Relaxed structures from a DFT study of these cases:
- N on O's site with added F near the interface of amorphous SiO2 on amorphous InGaZnO4 (model 2)
- N on O's site near the interface of amorphous SiO2 on amorphous InGaZnO4 (model 2)

They can include metastable forms and reference structures, such as a clean host or a free molecule. Learned potentials proposed many of the starting structures, and made any amorphous part.

A periodic cell (FGa20In20NO149Si35Zn20, charge +2), relaxed in HSE06:
246
Lattice="11 0 0 0 11 0 0 0 26.7144" pbc="T T T"
O 1.326 7.048 0.032
O 3.497 9.258 0.026
In 10.97 9.242 0.088
Zn 8.966 1.242 0.221
O 6.953 1.46 0.233
Zn 10.652 3.563 0.511
O 7.186 3.968 0.519
O 6.599 6.936 0.669
O 6.856 9.507 0.867
O 9.716 10.689 1.041
Zn 5.908 0.137 1.092
Ga 2.529 10.671 1.107
Zn 2.772 7.785 1.191
O 9.859 7.998 1.336
Zn 2.321 2.7 1.618
O 3.976 6.435 1.747
Zn 10.991 6.472 1.678
O 4.189 0.146 1.836
O 9.533 2.515 1.776
O 0.957 4.252 1.848
O 1.507 9.271 1.801
O 9.071 5.481 1.931
O 1.584 1.004 2.143
In 8.54 9.327 2.254
Zn 10.506 0.848 2.49
In 7.904 3.57 2.541
In 5.756 6.757 2.596
O 3.453 3.457 2.909
O 1.38 6.885 2.997
In 2.85 5.412 3.168
O 6.663 2.159 3.421
O 7.453 7.774 3.381
Ga 4.508 10.328 3.501
In 0.129 3.664 3.63
O 6.821 5.195 3.608
Ga 1.594 8.645 3.627
O 6.335 10.351 3.588
O 8.914 10.915 3.605
Ga 8.623 6.184 3.656
O 3.521 8.801 3.699
Zn 4.778 2.425 3.818
Zn 1.864 0.883 4.209
O 9.25 4.228 4.237
O 0.131 1.756 4.287
O 3.79 0.7 4.54
Ga 7.361 0.764 4.451
O 4.388 6.262 4.543
O 9.92 7.068 4.526
O 0.899 10.096 4.617
O 1.564 4.713 4.929
Zn 6.936 8.897 4.955
Zn 10.066 0.144 5.227
Ga 5.819 5.099 5.27
O 4.672 3.597 5.433
Ga 3.759 7.803 5.485
O 1.835 7.935 5.542
O 8.638 1.433 5.816
In 0.29 6.435 5.841
O 5.12 9.103 5.823
Ga 2.874 3.824 5.963
O 6.26 0.823 6.091
O 6.6 6.592 6.138
O 8.305 9.662 6.083
In 9.057 3.394 6.164
O 2.292 2.127 6.395
In 4.361 0.079 6.508
O 7.052 4.085 6.497
Ga 1.137 9.569 6.475
O 9.478 5.354 6.924
O 0.081 0.067 6.966
Zn 6.008 2.561 7.049
O 3.906 7.315 7.343
O 2.728 10.078 7.337
Zn 7.832 0.399 7.378
Ga 0.828 1.659 7.432
Ga 7.74 5.8 7.366
Zn 5.85 7.903 7.375
O 10.82 8.402 7.446
Ga 8.988 8.807 7.515
O 10.57 2.986 7.587
O 3.404 4.473 7.599
O 1.138 6.018 7.677
O 4.692 1.436 8.152
Zn 10.856 4.709 8.348
O 7.956 7.489 8.287
Ga 2.934 6.087 8.404
Zn 3.305 2.758 8.492
O 7.332 1.91 8.827
O 5.617 9.15 8.799
O 8.459 10.092 8.79
In 3.575 9.012 8.928
Ga 0.396 7.512 9.042
O 1.704 1.796 9.108
O 7.213 5.099 9.089
O 2.178 7.581 9.447
O 10.329 6.13 9.604
F 2.119 4.748 9.902
O 4.421 6.309 9.883
O 4.591 3.477 10.018
In 5.608 1.385 10.075
Ga 5.663 4.963 10.083
Ga 8.636 5.728 10.126
O 9.963 1.343 10.18
Ga 8.504 2.455 10.152
In 7.124 8.927 10.175
Zn 9.783 10.43 10.172
O 10.938 8.848 10.446
Ga 0.7 1.732 10.602
O 9.212 4.048 10.733
O 3.365 10.014 10.749
Ga 3.003 3.739 11.21
O 8.071 7.12 11.182
O 6.07 10.621 11.171
N 3.802 1.832 11.546
O 7.302 2.06 11.577
Ga 3.956 6.842 11.591
In 1.59 9.482 11.606
O 8.591 9.678 11.617
O 1.203 3.167 11.727
O 6.21 4.978 11.834
O 0.896 0.517 11.968
Zn 10.61 4.449 12.08
O 5.404 7.944 12.167
O 2.597 7.744 12.319
In 9.783 7.997 12.261
O 3.426 5.111 12.386
O 3.582 1.226 12.542
In 7.57 0.212 12.593
O 10.848 6.244 12.613
In 4.517 9.889 12.55
Zn 6.989 3.506 12.882
In 6.948 6.55 12.946
O 0.387 8.916 13.378
Zn 1.449 6.692 13.466
In 0.946 1.892 13.559
O 8.297 4.792 13.664
O 2.67 10.163 13.688
O 5.819 0.146 13.849
O 9.141 0.595 13.816
O 10.482 3.361 13.837
O 8.41 7.671 13.926
O 5.585 2.851 14.119
In 4.015 4.723 14.296
Si 1.338 9.703 14.444
O 2.493 2.971 14.541
O 5.552 6.17 14.529
Si 9.329 4.107 14.724
O 0.425 0.032 14.926
Si 5.615 1.4 14.898
O 2.5 6.279 15.09
Si 9.74 10.963 15.145
O 8.388 3.089 15.535
Si 8.354 8.137 15.48
O 9.211 9.493 15.509
O 4.201 1.292 15.704
O 4.201 8.144 15.742
O 1.605 8.732 15.699
Si 5.497 7.192 15.818
O 6.758 8.188 15.823
Si 3.185 2.509 15.935
O 10.04 5.019 15.877
O 6.769 1.217 16.023
Si 2.7 7.592 16.064
O 4.054 3.914 16.282
O 9.4 0.856 16.429
Si 8.155 1.866 16.541
O 8.947 7.189 16.611
O 2.114 2.203 17.042
O 5.328 6.153 17.056
Si 9.506 5.805 17.2
Si 4.825 4.698 17.538
O 2.605 7.37 17.65
O 6.046 3.787 17.968
O 8.35 4.99 17.973
O 8.135 2.349 18.075
O 0.381 0.841 18.341
O 10.63 6.16 18.287
Si 1.652 1.833 18.536
Si 7.538 3.749 18.601
O 3.721 4.77 18.674
Si 2.627 7.867 19.196
O 2.836 1.05 19.325
O 1.258 3.209 19.266
O 9.798 9.755 19.337
O 3.052 9.411 19.374
Si 10.736 0.062 19.601
Si 10.921 6.574 19.83
O 1.178 7.574 19.818
O 3.666 6.981 20.047
O 7.475 3.791 20.2
Si 3.841 5.393 20.175
Si 2.604 10.712 20.234
O 9.855 1.137 20.437
O 1.019 10.61 20.493
O 0.199 5.193 20.637
O 9.752 7.433 20.554
Si 1.265 3.975 20.69
O 5.313 5.171 20.712
Si 9.302 8.977 20.707
O 2.709 4.634 21.025
O 7.717 9.012 21.055
Si 6.558 4.422 21.379
O 3.331 10.861 21.651
O 0.984 2.831 21.789
Si 9.361 0.591 21.879
O 9.861 9.999 21.899
O 7.746 0.512 21.97
O 7.393 5.528 22.164
O 5.95 3.246 22.295
O 5.619 9.857 22.269
Si 7.207 9.989 22.266
Si 4.367 10.67 22.863
O 9.995 1.558 23.001
Si 0.428 2.295 23.191
O 4.918 1.081 23.415
O 9.641 5.028 23.358
O 8.861 7.426 23.377
Si 8.275 5.909 23.45
Si 5.346 2.611 23.626
O 7.792 9.707 23.759
O 1.351 1.244 24.027
O 3.718 9.856 24.1
O 3.982 3.35 24.166
O 0.476 3.535 24.217
O 0.949 6.059 24.345
Si 8.856 8.669 24.407
Si 10.774 4.952 24.474
O 6.468 2.782 24.791
O 7.486 5.615 24.796
O 3.193 7.386 24.902
O 10.261 9.233 24.889
Si 3.958 8.773 25.271
O 5.556 8.504 25.408
Si 2.069 6.37 25.467
Si 1.151 1.331 25.636
Si 3.472 3.519 25.68
O 8.135 8.106 25.783
O 2.802 4.96 25.909
O 10.165 4.992 26
O 10.725 1.892 26.146
O 2.345 2.401 26.223
O 1.456 10.89 26.291
Si 6.332 2.88 26.397
Si 6.701 8.299 26.506
O 4.728 3.147 26.672
In 8.241 5.77 26.672

A periodic cell (Ga20In20O150Si35Zn20), relaxed in r2SCAN:
245
Lattice="11 0 0 0 11 0 0 0 26.7144" pbc="T T T"
In 10.973 9.056 0.046
In 8.348 5.967 0.106
Zn 8.986 1.154 0.198
O 6.976 1.569 0.193
Zn 10.626 3.561 0.543
O 7.112 4.096 0.55
O 6.553 7.076 0.668
O 6.772 9.655 0.868
O 9.696 10.541 1.008
Ga 2.514 10.576 1.071
Zn 2.691 7.661 1.179
O 9.639 7.783 1.198
Zn 6.011 0.394 1.372
Zn 2.262 2.54 1.651
O 3.856 6.263 1.708
O 4.189 0.037 1.82
O 9.502 2.424 1.776
O 1.463 9.179 1.799
O 0.94 4.064 1.949
O 8.982 5.33 2.048
O 1.555 0.851 2.17
In 8.394 9.202 2.221
Zn 10.609 6.55 2.311
Zn 10.464 0.656 2.457
In 7.763 3.372 2.47
In 5.644 6.606 2.53
O 3.512 3.311 2.814
O 1.359 6.808 2.973
In 2.706 5.196 3.127
O 6.541 1.768 3.191
O 7.37 7.537 3.394
Ga 4.465 10.128 3.441
In 10.92 3.447 3.642
O 6.617 4.963 3.595
Ga 1.628 8.542 3.633
O 6.284 10.067 3.632
O 8.827 10.726 3.594
O 3.526 8.581 3.663
Zn 4.682 2.167 3.775
Ga 8.378 5.898 3.794
O 10.941 1.503 4.22
Zn 1.768 0.729 4.257
O 8.998 3.995 4.265
O 9.932 6.717 4.333
O 3.752 0.464 4.5
Ga 7.249 0.509 4.482
O 4.207 6.035 4.604
O 0.857 9.901 4.656
O 1.45 4.477 4.907
Zn 6.832 8.603 4.987
Zn 9.96 10.943 5.232
Ga 5.641 4.926 5.277
O 4.569 3.34 5.388
Ga 3.702 7.57 5.57
O 1.808 7.721 5.577
O 8.502 1.224 5.821
In 0.253 6.238 5.816
Ga 2.738 3.441 5.901
O 5.014 8.872 5.886
O 8.249 9.381 6.031
O 6.118 0.624 6.104
O 2.094 1.729 6.064
O 6.486 6.447 6.106
In 8.828 3.217 6.202
Ga 1.046 9.367 6.527
In 4.167 10.881 6.526
O 6.838 3.932 6.588
Zn 5.719 2.416 7.003
O 9.249 5.234 6.957
O 10.965 10.863 6.978
Ga 0.753 1.483 7.328
O 10.569 2.899 7.305
Zn 7.691 0.259 7.416
O 10.722 8.141 7.445
O 2.638 9.725 7.421
Ga 7.489 5.638 7.458
O 3.925 7.044 7.537
Zn 5.881 7.955 7.451
O 3.16 4.043 7.556
Ga 8.885 8.643 7.557
O 1.085 5.853 7.705
O 4.393 1.422 8.028
Zn 10.698 4.528 8.237
Ga 2.894 5.692 8.299
O 7.687 7.398 8.339
O 5.518 9.448 8.739
O 8.368 9.959 8.748
O 7.094 1.625 8.908
O 1.568 1.857 8.947
Zn 3.289 2.753 9.104
Ga 0.357 7.283 9.066
In 3.553 8.641 9.082
O 6.926 5.027 9.247
O 10.256 5.87 9.579
In 5.349 0.51 9.661
O 9.873 1.304 9.813
O 2.102 6.929 9.797
O 3.612 4.781 9.948
Ga 8.547 5.449 10.135
Zn 9.696 10.377 10.064
Ga 8.291 2.155 10.226
Ga 5.393 5.285 10.345
O 5.051 7.17 10.327
O 0.025 8.787 10.344
Ga 0.475 2.039 10.363
In 6.923 8.581 10.392
O 3.284 10.269 10.408
O 4.323 2.116 10.756
O 9.016 3.817 10.861
Ga 2.091 5.437 11.151
O 1.165 3.648 11.304
O 8.322 6.808 11.323
O 5.926 10.375 11.312
In 1.524 9.885 11.418
O 8.631 9.502 11.523
O 0.749 0.843 11.724
O 7.65 1.69 11.879
O 3.72 1.748 12.057
O 6.051 4.8 12.066
Ga 4.48 7.495 12.131
Zn 10.478 4.444 12.203
O 0.525 6.238 12.224
In 9.997 7.955 12.182
O 3.384 5.919 12.52
O 6.169 8.011 12.569
O 3.192 8.698 12.593
In 4.172 10.661 12.562
In 7.443 10.796 12.724
Zn 7.33 3.279 12.831
In 1.663 2.165 13.077
In 7.319 6.333 13.138
O 0.668 9.081 13.32
Zn 1.771 7.123 13.506
O 2.341 0.164 13.739
In 4.542 4.515 13.691
O 8.655 4.541 13.727
O 10.861 3.258 13.813
O 5.671 0.228 13.944
O 8.947 7.399 14.01
O 5.884 2.908 14.148
O 8.682 10.769 14.267
O 2.808 3.375 14.38
Si 1.313 10.126 14.475
O 5.736 6.079 14.554
Si 9.703 3.811 14.821
Si 5.641 1.498 14.955
O 0.141 0.013 15.133
O 2.261 6.737 15.254
Si 9.625 10.552 15.504
O 8.826 2.7 15.594
Si 8.61 7.833 15.55
O 4.416 8.236 15.574
O 7.009 8.154 15.609
O 4.199 1.581 15.701
Si 5.67 7.246 15.717
O 2.058 9.343 15.653
Si 3.311 2.912 15.874
O 10.333 4.747 16.009
Si 2.858 7.986 16.039
O 9.624 8.995 15.979
O 6.724 1.289 16.119
O 4.291 4.185 16.213
O 8.731 6.632 16.603
Si 8.183 1.671 16.669
O 9.128 0.386 16.791
O 2.171 2.62 16.947
O 5.512 6.408 17.098
Si 9.73 5.574 17.283
Si 5.024 4.921 17.479
O 2.835 7.822 17.64
O 6.299 4.07 17.93
O 0.455 1.111 18.23
O 8.065 2.231 18.173
O 10.804 6.341 18.213
O 8.861 4.681 18.297
Si 1.734 2.109 18.419
O 3.894 4.939 18.617
Si 7.665 3.691 18.71
O 2.917 1.295 19.208
Si 2.78 8.128 19.212
O 1.301 3.419 19.25
O 9.923 9.96 19.257
Si 10.812 0.311 19.489
O 3.206 9.655 19.509
Si 0.054 6.775 19.767
O 1.304 7.791 19.772
O 3.78 7.159 20.025
Si 3.953 5.564 20.116
Si 2.691 0.014 20.213
O 9.892 1.34 20.35
O 7.448 3.719 20.302
O 1.096 10.912 20.416
O 9.853 7.63 20.459
O 0.305 5.415 20.629
Si 9.393 9.173 20.609
Si 1.348 4.17 20.682
O 5.408 5.32 20.701
O 7.795 9.195 20.946
O 2.813 4.805 20.967
Si 6.523 4.431 21.426
O 3.385 0.211 21.655
Si 9.409 0.765 21.791
O 1.073 3.029 21.802
O 9.934 10.183 21.819
O 7.791 0.672 21.894
O 5.643 10.028 22.173
Si 7.243 10.144 22.17
O 5.767 3.277 22.265
O 7.348 5.457 22.317
O 10.044 1.719 22.922
Si 4.388 10.79 22.854
Si 0.494 2.406 23.171
O 9.628 5.061 23.416
O 8.774 7.473 23.363
Si 8.262 5.937 23.548
O 4.969 1.113 23.578
Si 5.282 2.686 23.666
O 7.827 9.827 23.652
O 1.358 1.295 24.003
O 3.687 9.871 23.991
O 3.89 3.383 24.185
O 0.511 3.586 24.263
O 0.93 6.106 24.269
Si 8.814 8.748 24.363
Si 10.778 4.99 24.518
O 6.445 2.971 24.768
O 3.24 7.378 24.764
O 10.255 9.235 24.838
O 7.555 5.718 24.953
Si 3.921 8.799 25.194
O 5.527 8.614 25.348
Si 2.062 6.442 25.371
Si 1.128 1.323 25.623
Si 3.402 3.562 25.714
O 8.062 8.307 25.757
O 2.727 5.016 25.906
O 10.69 1.877 26.131
O 10.206 5.018 26.054
O 2.299 2.413 26.243
O 1.437 10.878 26.263
Si 6.318 2.998 26.383
Si 6.63 8.448 26.497
O 1.312 7.221 26.575
O 4.696 3.196 26.66
O 3.415 9.187 26.68
